Relaxed point defects in TiV2C2 (Immm)

Each is one defect in a periodic cell, named by the atoms that it adds and removes. Nearby atoms may have rearranged, and its site needn't be the most stable one. Unless it was free, the lattice is the bulk crystal's, which may come from another functional.

One interstitial O atom (C30OTi15V30), relaxed in r2SCAN with the lattice free:
76
Lattice="0 0 9.1922 -7.4876 -6.0252 -4.5961 7.4876 -6.0252 4.5961" pbc="T T T"
C -6.011 -6.005 -3.082
V -4.519 -6.024 -1.753
C -4.512 -8.025 -1.532
C -4.51 -4.01 -1.524
Ti -3.02 -8.025 -0.004
Ti -0.018 -8.025 -0.004
Ti -3.025 -4.087 -0.004
Ti -0.018 -4.005 -0.004
O -0.018 -2 -0.004
C -4.512 -8.025 1.523
C -1.522 -8.025 1.52
C 1.486 -8.025 1.52
C -4.51 -4.01 1.516
C -1.514 -4.02 1.514
C 1.477 -4.02 1.514
V -1.517 -10.023 1.743
V 1.481 -10.023 1.743
V -4.519 -6.024 1.744
V -1.517 -6.027 1.743
V 1.481 -6.027 1.743
V -1.487 -2 1.703
V 1.45 -2 1.703
V -3.005 -4.001 2.843
V 2.968 -4.001 2.843
V -0.018 -12.026 2.861
V -3.019 -8.025 2.857
V -0.018 -8.025 2.858
V 2.983 -8.025 2.857
V -0.018 -4.024 2.861
C -0.018 -10.027 3.076
C -6.011 -6.005 3.074
C -3.014 -6.015 3.072
C -0.018 -6.023 3.076
C 2.978 -6.015 3.072
C -0.018 -2 3.064
Ti -1.517 -10.044 4.592
Ti 1.48 -10.044 4.592
Ti -1.517 -6.006 4.592
Ti 1.48 -6.006 4.592
Ti 7.469 -6.02 4.592
Ti -4.499 -5.938 4.592
Ti 4.463 -5.938 4.592
Ti -1.512 -2 4.592
Ti 1.475 -2 4.592
C -0.018 -10.027 6.108
C -3.014 -6.015 6.112
C -0.018 -6.023 6.108
C 2.978 -6.015 6.112
C 5.974 -6.005 6.11
C -0.018 -2 6.119
V -0.018 -12.026 6.323
V -3.019 -8.025 6.327
V -0.018 -8.025 6.326
V 2.983 -8.025 6.327
V -3.005 -4.001 6.34
V -0.018 -4.024 6.323
V 2.968 -4.001 6.34
V -1.517 -10.023 7.441
V 1.481 -10.023 7.441
V -1.517 -6.027 7.441
V 1.481 -6.027 7.441
V 4.482 -6.024 7.44
V -1.487 -2 7.48
V 1.45 -2 7.48
C -1.522 -8.025 7.664
C 1.486 -8.025 7.664
C 4.476 -8.025 7.66
C -1.514 -4.02 7.67
C 1.477 -4.02 7.67
C 4.473 -4.01 7.668
Ti 2.983 -8.025 9.188
Ti 2.988 -4.087 9.188
C 4.476 -8.025 10.716
C 4.473 -4.01 10.708
V 4.482 -6.024 10.936
C 5.974 -6.005 12.266
